Relaxed point defects in TbBiCu2O2S2 (P4mm)

Each is one defect in a periodic cell, named by the atoms that it adds and removes. Nearby atoms may have rearranged, and its site needn't be the most stable one. Unless it was free, the lattice is the bulk crystal's, which may come from another functional.

Tb in place of one O atom (Bi8Cu16O15S16Tb9, charge +1), loosely relaxed in r2SCAN:
64
Lattice="-7.661 -7.661 0 7.661 -7.661 0 0 -7.661 8.5032" pbc="T T T"
O 1.896 -11.594 0.008
O -3.788 -5.779 0.041
O 3.818 -5.73 0.017
O -1.837 -7.594 0.12
O 1.883 -7.632 0.071
O 0.049 -5.662 0.088
O 0.032 -9.598 0.239
O 0.154 -1.611 0.262
O -3.677 -9.476 0.495
Tb 3.85 -7.674 1.145
Tb 0.128 -3.604 1.094
Tb -0.007 -11.639 1.157
Tb 3.811 -11.516 1.246
Tb -3.845 -11.47 1.3
Tb -3.72 -7.573 1.417
Tb 0.042 -7.618 1.375
Tb -0.184 -15.291 1.644
S 1.854 -13.496 2.623
S 2.034 -9.703 2.633
S -1.991 -5.592 2.621
S 1.955 -5.491 2.561
S -1.898 -13.368 2.668
S -1.88 -9.705 2.736
S -5.78 -9.462 2.74
S 5.721 -9.539 2.663
Cu 0.032 -5.277 3.818
Cu -3.89 -13.345 3.888
Cu 3.842 -13.536 4.04
Cu 1.867 -11.622 4.102
Cu 0.048 -9.802 4.056
Cu 3.905 -9.805 4.079
Cu -3.873 -9.615 4.062
Cu -2.173 -7.779 4.116
Cu -0.043 -13.373 4.22
Cu -1.911 -11.57 4.25
Cu -5.721 -11.392 4.206
Cu 5.809 -11.383 4.242
Cu 0.119 -17.228 4.298
Cu -1.831 -15.58 4.289
Cu 1.892 -15.252 4.28
Cu 2.119 -8.166 4.382
S 0.019 -7.452 4.552
S -3.741 -15.048 5.361
S 3.823 -11.728 5.428
S -0.008 -19.124 5.619
S 3.789 -15.363 5.599
S -0.017 -15.244 5.618
S -3.833 -11.471 5.569
S 0.016 -11.48 5.621
Bi 2.633 -9.457 6.976
Bi -2.355 -9.826 7.052
Tb 0.065 -7.956 7.126
Bi -5.491 -13.458 7.185
Bi 5.573 -13.309 7.237
Bi 1.898 -13.305 7.331
Bi -2.014 -17.175 7.397
Bi 1.728 -17.235 7.382
Bi -1.787 -13.422 7.367
O 0.024 -21.346 8.426
O 5.717 -15.338 8.419
O 2.022 -11.357 8.397
O -1.93 -19.186 8.484
O 3.733 -17.279 8.498
O -1.912 -11.427 8.49

Tb in place of one O atom (Bi8Cu16O15S16Tb9, charge +3), loosely relaxed in r2SCAN:
64
Lattice="-7.661 -7.661 0 7.661 -7.661 0 0 -7.661 8.5032" pbc="T T T"
O 0.163 -13.685 0.008
O 5.736 -7.661 0.036
O 0.163 -1.638 0.009
O -3.788 -9.477 0.065
O 1.887 -7.661 0.074
O -3.789 -5.845 0.065
O 0.024 -9.623 0.165
O -1.808 -7.661 0.159
O 0.024 -5.699 0.165
Tb 0.024 -11.695 1.137
Tb 0.024 -3.627 1.138
Tb 3.882 -7.661 1.15
Tb 3.797 -11.535 1.268
Tb -3.864 -11.448 1.269
Tb -3.719 -7.661 1.381
Tb 0.075 -7.661 1.427
Tb -0.155 -15.322 1.631
S 1.901 -13.499 2.68
S -1.871 -13.414 2.694
S -1.993 -9.686 2.66
S 2.069 -9.713 2.676
S 5.79 -9.569 2.694
S -5.759 -9.483 2.68
S -1.993 -5.636 2.66
S 2.068 -5.608 2.675
Cu 0.04 -9.909 3.928
Cu 0.041 -5.41 3.926
Cu 2.307 -7.664 4.03
Cu -3.722 -13.399 4.105
Cu 3.816 -13.408 4.109
Cu 1.9 -11.598 4.137
Cu -5.761 -11.383 4.137
Cu -3.844 -9.573 4.109
Cu 3.942 -9.586 4.107
Cu -2.15 -7.661 4.096
Cu 0.036 -17.245 4.24
Cu -1.831 -15.322 4.225
Cu 0.037 -13.398 4.242
Cu -1.9 -11.55 4.208
Cu 5.761 -11.433 4.208
Cu 1.938 -15.322 4.287
S 0.088 -7.659 4.551
S -3.848 -11.475 5.543
S 3.813 -11.508 5.544
S -0.005 -19.152 5.603
S -3.702 -15.321 5.568
S 0.015 -15.321 5.63
S 3.829 -15.321 5.613
S -0.004 -11.49 5.603
Bi 5.355 -13.08 7.052
Bi -2.308 -9.905 7.05
Tb -0.28 -7.662 7.122
Bi -5.466 -13.472 7.193
Bi 2.195 -9.513 7.194
Bi 1.816 -17.261 7.367
Bi -1.8 -17.158 7.385
Bi -1.8 -13.487 7.385
Bi 1.816 -13.383 7.368
O -1.93 -19.159 8.494
O 1.931 -19.25 8.501
O 3.774 -17.287 8.5
O 3.774 -13.357 8.501
O -1.93 -11.485 8.493
O 1.931 -11.394 8.501

Tb in place of one O atom (Bi8Cu16O15S16Tb9, charge +5), loosely relaxed in r2SCAN:
64
Lattice="-7.661 -7.661 0 7.661 -7.661 0 0 -7.661 8.5032" pbc="T T T"
O -1.883 -11.585 0.025
O 3.801 -9.549 0.039
O 3.801 -5.773 0.039
O -1.883 -3.737 0.025
O -0.007 -9.599 0.127
O -1.874 -7.661 0.071
O 5.695 -7.661 0.112
O -0.007 -5.722 0.127
O 1.854 -7.661 0.154
Tb 0.058 -11.648 1.149
Tb 0.058 -3.673 1.148
Tb -3.813 -11.491 1.249
Tb 3.848 -11.492 1.25
Tb -3.722 -7.661 1.263
Tb 3.787 -7.661 1.319
Tb -0.038 -7.661 1.374
Tb -0.267 -15.323 1.664
S 1.859 -13.509 2.599
S -5.802 -9.473 2.6
S -1.999 -9.654 2.683
S 1.965 -9.654 2.687
S -1.999 -5.667 2.683
S 1.965 -5.667 2.687
S -1.936 -13.426 2.769
S 5.724 -9.556 2.769
Cu -2.267 -7.659 3.937
Cu 3.704 -13.503 4.041
Cu -3.956 -9.478 4.041
Cu 1.938 -11.6 4.056
Cu -1.764 -11.514 4.104
Cu 5.897 -11.468 4.105
Cu -5.722 -11.381 4.057
Cu 0.094 -9.74 4.061
Cu 1.865 -7.662 4.121
Cu 0.095 -5.581 4.062
Cu 0.078 -17.228 4.222
Cu -3.814 -13.399 4.153
Cu 0.079 -13.415 4.222
Cu 3.847 -9.585 4.154
Cu 1.833 -15.322 4.273
Cu -2.043 -15.323 4.365
S -0.298 -7.661 5.032
S 3.951 -11.631 5.447
S -3.709 -11.351 5.446
S 0.056 -19.109 5.579
S -4.076 -15.322 5.616
S -0.092 -15.321 5.61
S 3.74 -15.321 5.604
S 0.056 -11.534 5.578
Bi -5.341 -12.772 6.858
Bi 2.325 -10.219 6.855
Tb 0.898 -7.658 7.212
Bi 5.625 -13.46 7.328
Bi -2.036 -9.523 7.329
Bi -1.817 -17.236 7.37
Bi 1.856 -17.095 7.353
Bi 1.856 -13.55 7.352
Bi -1.817 -13.41 7.37
O 0.173 -21.394 8.491
O 1.948 -19.084 8.485
O -3.857 -17.206 8.476
O -3.857 -13.438 8.476
O 1.949 -11.561 8.484
O 0.177 -9.249 8.487

Tb in place of one O atom (Bi8Cu16O15S16Tb9, charge +2, atomic moments summing to 0.8 μB), loosely relaxed in r2SCAN:
64
Lattice="-7.661 -7.661 0 7.661 -7.661 0 0 -7.661 8.5032" pbc="T T T"
O 0.183 -13.69 0.039
O 1.946 -11.589 0.011
O -1.908 -11.509 -0.001
O 3.783 -9.619 0.018
O 5.732 -7.659 0.018
O 3.783 -5.702 0.017
O 1.946 -3.732 0.012
O 0.184 -1.63 0.041
O -3.753 -9.492 0.093
O 1.892 -7.661 0.069
O -3.754 -5.83 0.093
O 0.033 -9.627 0.162
O -1.794 -7.66 0.158
O 0.032 -5.694 0.161
Tb 0.042 -11.706 1.144
Tb 3.895 -7.661 1.149
Tb 0.041 -3.615 1.143
Tb -3.845 -11.461 1.272
Tb 3.815 -11.521 1.271
Tb -3.704 -7.661 1.38
Tb 0.09 -7.66 1.426
Tb -0.13 -15.321 1.582
S 1.908 -13.503 2.683
S -1.868 -13.421 2.684
S -1.996 -9.694 2.679
S 2.041 -9.706 2.66
S 5.792 -9.562 2.683
S -5.753 -9.479 2.682
S -1.996 -5.628 2.679
S 2.043 -5.617 2.658
Cu 0.018 -9.922 3.96
Cu 2.301 -7.664 4.035
Cu 0.022 -5.396 3.951
Cu -3.734 -13.423 4.066
Cu 3.805 -13.383 4.124
Cu 1.883 -11.589 4.121
Cu -5.778 -11.392 4.118
Cu -3.857 -9.601 4.123
Cu 3.929 -9.564 4.066
Cu -2.19 -7.663 4.125
Cu 0.038 -17.231 4.234
Cu -1.813 -15.322 4.216
Cu 0.039 -13.413 4.234
Cu -1.918 -11.578 4.213
Cu 5.744 -11.407 4.214
Cu 1.931 -15.323 4.283
S 0.069 -7.658 4.493
S -3.883 -11.531 5.507
S 3.78 -11.455 5.51
S -0.017 -19.123 5.604
S -3.696 -15.323 5.554
S 0.013 -15.322 5.642
S 3.803 -15.322 5.63
S -0.018 -11.523 5.605
Bi 5.35 -13.07 7.023
Bi -2.312 -9.913 7.02
Tb -0.317 -7.663 7.054
Bi -5.478 -13.536 7.24
Bi 2.185 -9.447 7.241
Bi 1.835 -17.275 7.375
Bi -1.79 -17.17 7.39
Bi -1.791 -13.473 7.389
Bi 1.834 -13.368 7.375
O -1.908 -11.473 8.502

Tb in place of one O atom (Bi8Cu16O15S16Tb9, charge +4, atomic moments summing to 0.7 μB), loosely relaxed in r2SCAN:
64
Lattice="-7.661 -7.661 0 7.661 -7.661 0 0 -7.661 8.5032" pbc="T T T"
O 0.255 -13.712 0.009
O -3.847 -9.472 0.041
O 5.764 -7.66 0.009
O -3.848 -5.851 0.043
O 0.255 -1.61 0.01
O 1.889 -7.661 0.108
O 0.014 -9.608 0.163
O -1.83 -7.661 0.177
O 0.014 -5.713 0.162
Tb 0.022 -11.678 1.142
Tb 0.022 -3.644 1.142
Tb 3.905 -7.661 1.157
Tb 3.799 -11.533 1.276
Tb -3.861 -11.45 1.276
Tb -3.721 -7.662 1.383
Tb 0.062 -7.66 1.451
Tb -0.136 -15.321 1.645
S 1.9 -13.499 2.687
S -1.853 -13.416 2.686
S -2.015 -9.698 2.679
S 2.068 -9.725 2.676
S 5.807 -9.566 2.685
S -5.761 -9.484 2.688
S -2.014 -5.624 2.68
S 2.067 -5.595 2.677
Cu 0.034 -9.917 3.93
Cu 0.035 -5.405 3.93
Cu 2.297 -7.663 4.029
Cu -3.712 -13.439 4.083
Cu 3.783 -13.42 4.115
Cu 1.909 -11.59 4.142
Cu -5.752 -11.392 4.144
Cu -3.878 -9.564 4.115
Cu 3.951 -9.544 4.084
Cu -2.168 -7.663 4.09
Cu -1.84 -15.322 4.245
Cu -1.869 -11.576 4.181
Cu 5.792 -11.407 4.182
Cu 0.051 -17.236 4.257
Cu 1.927 -15.322 4.31
Cu 0.051 -13.407 4.257
S 0.067 -7.661 4.527
S -3.816 -11.496 5.538
S 3.845 -11.486 5.538
S 0.009 -19.152 5.618
S -3.719 -15.321 5.578
S 3.826 -15.322 5.628
S 0.01 -11.491 5.618
S 0.004 -15.321 5.652
Bi -5.495 -13.278 7.134
Bi 5.348 -13.09 7.07
Bi -2.313 -9.894 7.069
Bi 2.166 -9.706 7.133
Tb -0.236 -7.661 7.106
Bi 1.801 -17.202 7.363
Bi -1.823 -17.147 7.389
Bi -1.824 -13.497 7.389
Bi 1.802 -13.442 7.363
O -1.931 -19.16 8.501
O 1.927 -19.207 8.479
O 3.776 -17.279 8.5
O 3.776 -13.364 8.501
O -1.932 -11.484 8.501
O 1.927 -11.437 8.479

Tb in place of one S atom (Bi8Cu16O16S15Tb9, charge +1), loosely relaxed in r2SCAN:
64
Lattice="-7.661 -7.661 0 7.661 -7.661 0 0 -7.661 8.5032" pbc="T T T"
O -1.958 -11.451 0.036
O -3.8 -9.614 0.037
O -0.046 -9.531 0.029
O 3.862 -9.538 0.037
O -1.879 -7.693 0.022
O 5.703 -7.703 0.036
O -1.879 -3.799 0.023
O -0.045 -1.961 0.028
O -0.212 -13.408 0.434
O 1.9 -11.28 0.399
O -5.761 -7.87 0.398
O -3.622 -5.747 0.373
Tb 1.916 -13.405 0.55
Tb -3.878 -11.542 1.205
Tb 0.044 -7.609 1.197
Tb 3.783 -7.611 1.205
Tb 0.045 -3.882 1.197
Tb -0.22 -15.542 1.396
Tb -0.218 -11.274 1.395
Tb 4.04 -11.282 1.378
Tb -3.618 -7.872 1.379
S 1.97 -5.746 2.524
S -1.986 -13.407 2.737
S -5.741 -9.669 2.72
S 1.92 -9.482 2.719
S -1.845 -5.745 2.707
S -1.913 -9.564 2.798
S 5.749 -9.59 2.798
Cu 1.892 -15.245 3.921
Cu 3.438 -13.405 3.885
Cu 1.89 -11.565 3.922
Cu 0.036 -5.749 3.926
Cu 0.282 -13.406 4.006
Cu -5.626 -11.446 4.091
Cu 2.036 -7.711 4.095
Cu 0.096 -17.285 4.195
Cu -3.721 -13.407 4.201
Cu 0.094 -9.528 4.194
Cu -1.906 -15.263 4.26
Cu 5.769 -11.659 4.256
Cu -1.907 -11.551 4.26
Cu -3.794 -9.551 4.259
Cu 3.869 -9.602 4.258
Cu -1.89 -7.496 4.254
S 3.765 -15.225 5.426
S 3.764 -11.587 5.427
S 0.057 -15.298 5.45
S 0.055 -11.514 5.451
S -3.806 -15.365 5.632
S -3.808 -11.449 5.632
S -0.149 -18.991 5.712
S -0.147 -7.823 5.712
Bi -5.957 -13.405 6.034
Bi 1.916 -13.407 7.169
Bi -1.908 -17.245 7.256
Bi -1.908 -9.57 7.256
Bi 1.912 -17.296 7.395
Bi -1.982 -13.407 7.377
Bi 5.799 -13.408 7.404
Bi 1.913 -9.517 7.393
O -0.004 -13.407 8.444
O 1.911 -15.326 8.458
O 3.839 -13.407 8.451
O 1.912 -11.487 8.458

Tb in place of one S atom (Bi8Cu16O16S15Tb9, charge +3), loosely relaxed in r2SCAN:
64
Lattice="-7.661 -7.661 0 7.661 -7.661 0 0 -7.661 8.5032" pbc="T T T"
O -1.947 -11.525 0.01
O 1.927 -11.516 0.009
O 3.849 -9.593 0.027
O -5.749 -7.661 0.048
O 3.847 -5.73 0.026
O -1.947 -3.798 0.011
O 1.926 -3.806 0.008
O 0.001 -13.41 0.058
O 5.742 -7.662 0.084
O 0.004 -1.911 0.06
Tb -0.011 -11.397 1.145
Tb -3.728 -7.662 1.112
Tb -0.014 -3.927 1.142
Tb 3.726 -7.661 1.166
Tb -3.853 -11.492 1.298
Tb 3.81 -11.494 1.298
Tb 0.012 -15.32 1.355
Tb -0.002 -7.659 1.415
S -1.865 -9.535 2.61
S 1.874 -9.539 2.63
S -1.864 -5.788 2.612
S 1.874 -5.783 2.63
S -1.905 -13.394 2.706
S 1.948 -13.385 2.72
S -5.715 -9.597 2.72
S 5.758 -9.588 2.706
Cu 3.894 -13.475 4.049
Cu -3.767 -9.51 4.049
Cu -3.824 -13.439 4.071
Cu -5.785 -11.513 4.098
Cu -1.88 -11.454 4.076
Cu 1.876 -11.469 4.099
Cu 5.782 -11.529 4.075
Cu 3.838 -9.544 4.071
Cu -1.72 -15.321 4.224
Cu 0.034 -9.59 4.187
Cu -1.909 -7.663 4.17
Cu 1.951 -7.663 4.189
Cu 0.036 -5.732 4.19
Cu 0.031 -17.059 4.271
Cu 1.761 -15.322 4.323
Cu 0.031 -13.584 4.27
S -0.016 -19.108 5.501
S -3.769 -15.321 5.495
S 3.81 -15.323 5.519
S -3.829 -11.472 5.465
S -0.016 -11.535 5.5
S 3.834 -11.51 5.466
S -0.008 -7.661 5.544
Tb -0.046 -15.319 6.932
Bi -2.195 -17.526 7.136
Bi -2.178 -13.124 7.142
Bi 2.152 -17.469 7.169
Bi 2.142 -13.182 7.171
Bi -5.821 -13.468 7.307
Bi 5.792 -13.484 7.323
Bi -1.867 -9.505 7.326
Bi 1.84 -9.516 7.304
O 0.004 -17.169 8.285
O -1.846 -15.324 8.306
O 1.824 -15.324 8.302
O 0.007 -13.476 8.29
O -3.863 -17.268 8.497
O -3.86 -13.379 8.496

Tb in place of one S atom (Bi8Cu16O16S15Tb9, charge +5), loosely relaxed in r2SCAN:
64
Lattice="-7.661 -7.661 0 7.661 -7.661 0 0 -7.661 8.5032" pbc="T T T"
O -1.955 -11.525 0.025
O 1.929 -11.523 0.03
O -3.868 -9.609 0.012
O 3.851 -9.601 0.033
O -5.746 -7.662 0.049
O -3.868 -5.717 0.012
O 3.852 -5.72 0.033
O -1.956 -3.797 0.027
O 1.927 -3.801 0.029
O -0.005 -13.4 0.064
O 5.729 -7.663 0.075
O -0.002 -1.924 0.064
Tb -0.016 -11.369 1.128
Tb -3.712 -7.663 1.11
Tb 3.7 -7.661 1.139
Tb -0.021 -3.954 1.131
Tb -0.001 -15.322 1.296
Tb -3.85 -11.488 1.302
Tb 3.811 -11.497 1.299
Tb -0.002 -7.661 1.437
S -1.871 -9.533 2.629
S 1.882 -9.538 2.65
S -1.869 -5.791 2.629
S 1.88 -5.785 2.649
S -1.882 -13.41 2.766
S 1.929 -13.431 2.773
S -5.733 -9.554 2.771
S 5.776 -9.572 2.766
Cu 0.031 -17.309 4.071
Cu -1.981 -15.321 4.067
Cu 2.009 -15.324 4.133
Cu 3.927 -13.455 4.056
Cu -3.861 -13.424 4.066
Cu 0.033 -13.334 4.071
Cu -5.76 -11.557 4.101
Cu 5.778 -11.581 4.089
Cu -1.882 -11.402 4.091
Cu 1.901 -11.426 4.1
Cu 3.801 -9.56 4.068
Cu -3.735 -9.532 4.057
Cu 0.033 -9.608 4.188
Cu -1.908 -7.664 4.222
Cu 1.966 -7.662 4.239
Cu 0.033 -5.714 4.19
S -0.009 -19.076 5.54
S -3.75 -15.322 5.536
S 3.791 -15.324 5.55
S -0.006 -11.568 5.541
S -3.826 -11.474 5.486
S 3.836 -11.511 5.486
S 0.002 -7.662 5.531
Tb -0.028 -15.326 6.944
Bi -2.197 -17.522 7.157
Bi 2.152 -17.492 7.192
Bi 2.156 -13.155 7.186
Bi -2.197 -13.118 7.161
Bi -5.826 -13.464 7.314
Bi 5.791 -13.472 7.324
Bi -1.871 -9.517 7.325
Bi 1.838 -9.517 7.309
O 0.002 -17.151 8.289
O -1.83 -15.32 8.293
O 1.81 -15.32 8.301
O 0.005 -13.493 8.285

Tb in place of one S atom (Bi8Cu16O16S15Tb9, charge -1), loosely relaxed in r2SCAN:
64
Lattice="-7.661 -7.661 0 7.661 -7.661 0 0 -7.661 8.5032" pbc="T T T"
O -3.88 -9.595 0.045
O -5.769 -7.694 0.05
O 1.917 -3.801 0.038
O -0.008 -13.403 0.059
O 1.964 -11.538 0.06
O 3.875 -9.614 0.114
O 5.759 -7.693 0.074
O -3.891 -5.784 0.051
O 3.919 -5.768 0.066
O 0.02 -1.915 0.082
O -1.896 -3.753 0.156
Tb 0.035 -3.979 1.14
Tb -3.867 -11.539 1.234
Tb -0.014 -11.403 1.175
Tb -3.74 -7.672 1.163
Tb 0 -7.672 1.211
Tb 3.764 -7.634 1.209
Tb 0.01 -15.309 1.346
Tb 3.886 -11.601 1.299
S 1.958 -13.419 2.641
S -5.684 -9.545 2.632
S -1.884 -9.527 2.633
S -1.822 -5.777 2.62
S 1.876 -5.751 2.635
S -1.924 -13.352 2.693
S 1.901 -9.535 2.65
S 5.769 -9.444 2.741
Cu 3.854 -13.504 4.017
Cu 1.738 -11.564 4.036
Cu 5.796 -11.485 3.996
Cu -5.811 -11.436 4.044
Cu 3.822 -9.448 4.039
Cu 0.09 -16.91 4.126
Cu -3.77 -13.424 4.117
Cu -1.909 -11.442 4.112
Cu -3.824 -9.479 4.073
Cu 0.018 -9.525 4.111
Cu -1.894 -7.634 4.144
Cu 1.881 -7.624 4.094
Cu 0.035 -5.644 4.226
Cu -1.761 -15.242 4.375
Cu 1.773 -15.165 4.394
Cu -0.046 -13.568 4.651
S 3.802 -11.491 5.257
S -3.905 -11.43 5.425
S -0.039 -18.922 5.478
S 3.888 -15.3 5.543
S -0.048 -11.411 5.533
S -0.018 -7.606 5.533
S -3.979 -15.266 5.56
Tb -0.008 -15.676 6.737
Bi 1.982 -13.417 6.941
Bi -2.296 -17.516 7.012
Bi -1.988 -13.419 6.973
Bi 2.201 -17.483 7.298
Bi -5.737 -13.504 7.343
Bi 5.751 -13.483 7.345
Bi 1.859 -9.6 7.339
Bi -1.849 -9.616 7.389
O -1.87 -15.347 8.337
O 1.917 -15.328 8.345
O 0.007 -13.518 8.253
O -1.931 -19.132 8.481
O 0.131 -17.23 8.497

Tb in place of one S atom (Bi8Cu16O16S15Tb9, charge -3), loosely relaxed in r2SCAN:
64
Lattice="-7.661 -7.661 0 7.661 -7.661 0 0 -7.661 8.5032" pbc="T T T"
O -1.976 -11.46 0.012
O 5.656 -7.683 0.118
O -0.026 -1.978 0.07
O -0.227 -13.422 0.562
O -5.761 -7.893 0.57
O 1.911 -11.477 0.903
Tb 0.044 -7.626 0.949
O -3.796 -5.798 0.925
Tb 3.649 -7.682 1.119
Tb 0.004 -3.977 1.1
Tb -3.911 -11.575 1.189
Tb 1.815 -13.524 1.309
Tb 4.062 -11.317 1.303
Tb -0.19 -11.174 1.299
Tb -3.532 -7.913 1.317
Tb -0.305 -15.629 1.423
S 1.889 -5.793 2.534
S -1.749 -9.42 2.64
S -5.711 -9.889 2.695
S 5.705 -9.626 2.712
S 1.882 -9.316 2.663
S -1.615 -5.776 2.656
S -2.165 -13.323 2.829
Cu 4.037 -13.408 3.852
Cu -0.028 -13.317 3.856
Cu -1.561 -11.283 3.956
Cu 0.076 -17.365 4.101
Cu 1.957 -14.638 4.131
Cu 2.02 -12.061 4.133
Cu 5.703 -11.512 4.068
Cu 3.611 -9.876 4.051
Cu -5.835 -11.672 4.217
Cu -1.806 -7.685 4.209
Cu 1.882 -7.574 4.214
Cu -4.034 -13.408 4.254
Cu 0.193 -9.46 4.265
Cu 0.015 -5.796 4.251
Cu -4.585 -9.297 4.516
Cu -1.958 -14.845 4.578
S 0.096 -15.388 5.265
S 3.915 -15.125 5.434
S 0.209 -11.437 5.424
S -3.277 -11.009 5.362
S -0.222 -19.146 5.548
S -3.83 -15.697 5.455
S 3.856 -11.618 5.493
S 0.001 -7.635 5.683
Bi -5.356 -13.093 6.662
Bi 1.993 -17.744 7.043
Bi -2.362 -13.317 6.983
Bi -1.943 -17.266 7.141
Bi 1.889 -13.443 7.189
Bi -1.941 -9.58 7.188
Bi 1.891 -9.439 7.44
Bi 5.879 -13.432 7.47
O 0.019 -17.266 8.309
O -1.941 -15.336 8.328
O 1.928 -15.311 8.341
O 3.809 -17.26 8.391
O 0.038 -13.405 8.362
O -1.913 -11.509 8.374
O 1.922 -11.48 8.421
O -3.797 -17.312 8.483
O 3.839 -13.41 8.454

Tb in place of one S atom (Bi8Cu16O16S15Tb9, charge +2, atomic moments summing to 0.8 μB), loosely relaxed in r2SCAN:
64
Lattice="-7.661 -7.661 0 7.661 -7.661 0 0 -7.661 8.5032" pbc="T T T"
O -1.931 -11.507 0.017
O 1.936 -11.516 0.01
O 3.861 -9.6 0.028
O -3.867 -5.734 0
O 3.861 -5.723 0.029
O -1.934 -3.815 0.016
O 1.936 -3.809 0.008
O 0.004 -13.411 0.06
O -5.761 -7.661 0.051
O 5.748 -7.661 0.074
O 0.005 -1.912 0.062
Tb -0.005 -11.391 1.141
Tb -3.737 -7.662 1.131
Tb -0.005 -3.933 1.139
Tb 3.74 -7.662 1.175
Tb -3.832 -11.47 1.287
Tb 3.826 -11.511 1.292
Tb -0.015 -7.66 1.347
Tb 0.005 -15.322 1.364
S -1.873 -9.539 2.62
S 1.881 -9.549 2.632
S -1.872 -5.783 2.62
S 1.88 -5.774 2.631
S -1.92 -13.406 2.715
S 1.944 -13.396 2.696
S -5.714 -9.59 2.696
S 5.74 -9.579 2.714
Cu 3.874 -13.478 4.055
Cu -3.822 -13.447 4.082
Cu -5.789 -11.501 4.084
Cu -1.889 -11.457 4.079
Cu 1.869 -11.482 4.083
Cu 5.771 -11.528 4.079
Cu -3.786 -9.508 4.057
Cu 3.839 -9.537 4.084
Cu 0.031 -9.591 4.174
Cu -1.921 -7.662 4.168
Cu 1.928 -7.662 4.163
Cu 0.033 -5.731 4.175
Cu 0.018 -17.049 4.271
Cu -1.737 -15.323 4.282
Cu 1.762 -15.324 4.326
Cu 0.019 -13.597 4.272
S 3.808 -11.523 5.449
S -0.02 -19.101 5.496
S -3.854 -15.321 5.527
S 3.818 -15.323 5.532
S -3.848 -11.464 5.455
S -0.021 -11.545 5.497
S -0.023 -7.661 5.544
Tb 0.022 -15.33 6.88
Bi -2.166 -17.467 7.1
Bi -2.176 -13.172 7.112
Bi 2.154 -17.468 7.179
Bi 2.158 -13.179 7.178
Bi -5.81 -13.478 7.305
Bi 5.803 -13.461 7.327
Bi -1.855 -9.52 7.327
Bi 1.853 -9.507 7.307
O 0.021 -17.171 8.309
O -1.842 -15.318 8.338
O 1.862 -15.322 8.335
O 0.017 -13.474 8.301
O -3.863 -17.248 8.5

Tb in place of one S atom (Bi8Cu16O16S15Tb9, charge +4, atomic moments summing to 0.7 μB), loosely relaxed in r2SCAN:
64
Lattice="-7.661 -7.661 0 7.661 -7.661 0 0 -7.661 8.5032" pbc="T T T"
O -1.949 -11.524 0.022
O 1.929 -11.517 0.022
O -3.862 -9.607 0.004
O 3.85 -9.598 0.03
O -5.747 -7.661 0.04
O -3.862 -5.717 0.005
O 3.851 -5.725 0.031
O -1.95 -3.799 0.022
O 1.928 -3.805 0.021
O 0.001 -13.406 0.055
O 5.739 -7.662 0.072
O 0.002 -1.917 0.056
Tb -0.012 -11.397 1.14
Tb -3.732 -7.663 1.113
Tb -0.014 -3.927 1.14
Tb 3.727 -7.661 1.153
Tb 0.007 -15.322 1.317
Tb -3.851 -11.488 1.3
Tb 3.81 -11.495 1.3
Tb -0.002 -7.661 1.423
S -1.867 -9.533 2.622
S 1.878 -9.539 2.64
S -1.866 -5.79 2.621
S 1.877 -5.784 2.64
S -1.888 -13.4 2.735
S 1.933 -13.413 2.748
S -5.727 -9.571 2.747
S 5.771 -9.583 2.735
Cu 3.902 -13.476 4.044
Cu -3.76 -9.509 4.046
Cu -1.804 -15.322 4.148
Cu -3.842 -13.431 4.058
Cu -5.781 -11.523 4.093
Cu 1.88 -11.46 4.092
Cu 5.782 -11.549 4.076
Cu -1.879 -11.434 4.077
Cu 3.819 -9.553 4.06
Cu 0.028 -17.121 4.199
Cu 1.833 -15.323 4.244
Cu 0.028 -13.523 4.2
Cu 0.032 -9.606 4.185
Cu -1.912 -7.663 4.2
Cu 1.956 -7.662 4.216
Cu 0.033 -5.716 4.186
S -0.013 -19.084 5.514
S -3.749 -15.322 5.498
S 3.795 -15.322 5.527
S -0.012 -11.561 5.514
S -3.827 -11.47 5.472
S 3.833 -11.515 5.471
S -0.002 -7.661 5.53
Tb -0.033 -15.326 6.929
Bi -2.187 -17.523 7.148
Bi -2.188 -13.121 7.149
Bi 2.145 -17.477 7.179
Bi 2.151 -13.167 7.178
Bi -5.82 -13.461 7.314
Bi 5.791 -13.473 7.33
Bi -1.869 -9.513 7.331
Bi 1.842 -9.522 7.313
O 0.004 -17.163 8.297
O -1.839 -15.321 8.306
O 1.819 -15.321 8.31
O 0.006 -13.483 8.294

Tb in place of one S atom (Bi8Cu16O16S15Tb9, charge -2, atomic moments summing to 0.8 μB), loosely relaxed in r2SCAN:
64
Lattice="-7.661 -7.661 0 7.661 -7.661 0 0 -7.661 8.5032" pbc="T T T"
O -0.213 -13.452 0.49
O -5.786 -7.882 0.469
O 1.887 -11.525 1.041
Tb 0.049 -7.635 1.029
O -3.832 -5.828 1.026
Tb 3.684 -7.691 1.124
Tb -0.007 -3.964 1.103
Tb -3.906 -11.571 1.152
Tb -0.327 -15.653 1.298
Tb -0.232 -11.208 1.307
Tb -3.566 -7.961 1.324
Tb 1.786 -13.558 1.421
Tb 4.052 -11.327 1.352
S -5.757 -9.795 2.606
S 1.952 -5.734 2.588
S 5.721 -9.596 2.689
S -1.766 -9.449 2.655
S 1.899 -9.28 2.686
S -1.59 -5.761 2.69
S -2.099 -13.405 2.755
Cu 4.056 -13.402 3.909
Cu -0.036 -13.334 3.876
Cu -1.627 -11.323 3.971
Cu 0.085 -17.283 4.078
Cu 5.746 -11.475 4.07
Cu 3.666 -9.775 4.068
Cu 1.962 -14.637 4.194
Cu 1.998 -12.075 4.204
Cu -5.789 -11.58 4.183
Cu -1.778 -7.673 4.189
Cu 1.922 -7.539 4.212
Cu 0.083 -5.769 4.247
Cu -3.971 -13.353 4.261
Cu 0.2 -9.473 4.259
Cu -4.64 -9.269 4.472
Cu -1.928 -14.873 4.55
S -3.522 -11.185 5.189
S 0.09 -15.372 5.355
S 3.941 -15.17 5.447
S 0.129 -11.442 5.438
S -0.127 -19.115 5.516
S -3.819 -15.587 5.492
S 3.867 -11.567 5.465
S 0.022 -7.627 5.683
Bi -5.309 -13.049 6.81
Bi 1.951 -17.665 7.079
Bi -1.925 -17.257 7.14
Bi -2.311 -13.393 7.057
Bi 1.895 -13.458 7.192
Bi -1.98 -9.642 7.158
Bi 5.882 -13.434 7.402
Bi 1.891 -9.459 7.363
O -3.794 -17.313 8.437
O 0.024 -17.26 8.353
O 3.794 -17.292 8.407
O -1.937 -15.322 8.362
O 1.927 -15.308 8.382
O 0.049 -13.421 8.397
O 3.856 -13.424 8.443
O -1.942 -11.548 8.389
O 1.911 -11.483 8.414
O -0.086 -9.672 8.441
O -1.971 -19.124 8.47
O 5.64 -15.414 8.471
